Relaxed surfaces of LaCa3Ta4C2N6 (R-3m)

Miller indices refer to the conventional cell with roughly a = 6.5 Å, c = 17.0 Å. A slab's termination, or an adsorbate's site, needn't be the most stable one. Unless it was free, the lattice is the bulk crystal's, which may come from another functional.

A (01-12) slab (6 C, 9 Ca, 3 La, 18 N and 12 Ta atoms), relaxed in r2SCAN with the first 16 atoms held:
48
Lattice="6.4338 0 0 0 6.7746 0 0 0 27.5784" pbc="T T F"
N 0 0.31 12.48
C 3.217 0.283 12.507
Ca 1.608 2.192 12.648
Ca 4.825 2.192 12.648
Ta 1.608 5.579 12.648
Ta 4.825 5.579 12.648
C 0 4.101 12.789
N 3.217 4.074 12.816
N 1.641 5.526 14.856
N 4.793 5.526 14.856
La 0 0.665 14.978
Ca 3.217 0.665 14.978
Ta 0 4.052 14.978
Ta 3.217 4.052 14.978
N 1.641 2.577 15.099
N 4.793 2.577 15.099
C 0 3.245 7.835
Ca 1.592 5.29 7.799
Ca 4.842 5.29 7.799
N 3.217 3.233 7.982
C 3.217 0.363 8.114
N 0 0.344 8.19
Ta 1.588 1.879 8.188
Ta 4.846 1.879 8.188
N 1.573 1.818 10.174
N 4.861 1.818 10.174
Ta 0 0.234 10.334
Ta 3.217 0.263 10.302
Ca 0 3.777 10.32
La 3.217 3.788 10.354
N 1.563 5.613 10.387
N 4.871 5.613 10.387
C 0 4.003 17.243
N 3.217 4.025 17.245
Ta 1.6 2.603 17.28
Ta 4.834 2.603 17.28
Ca 1.622 5.839 17.263
Ca 4.811 5.839 17.263
C 3.217 1.011 17.432
N 0 0.964 17.453
Ta 0 0.925 19.389
Ta 3.217 0.932 19.394
N 1.597 2.392 19.57
N 4.837 2.392 19.57
Ca 0 4.292 19.735
N 1.592 6.312 19.685
N 4.842 6.312 19.685
La 3.217 4.299 19.792
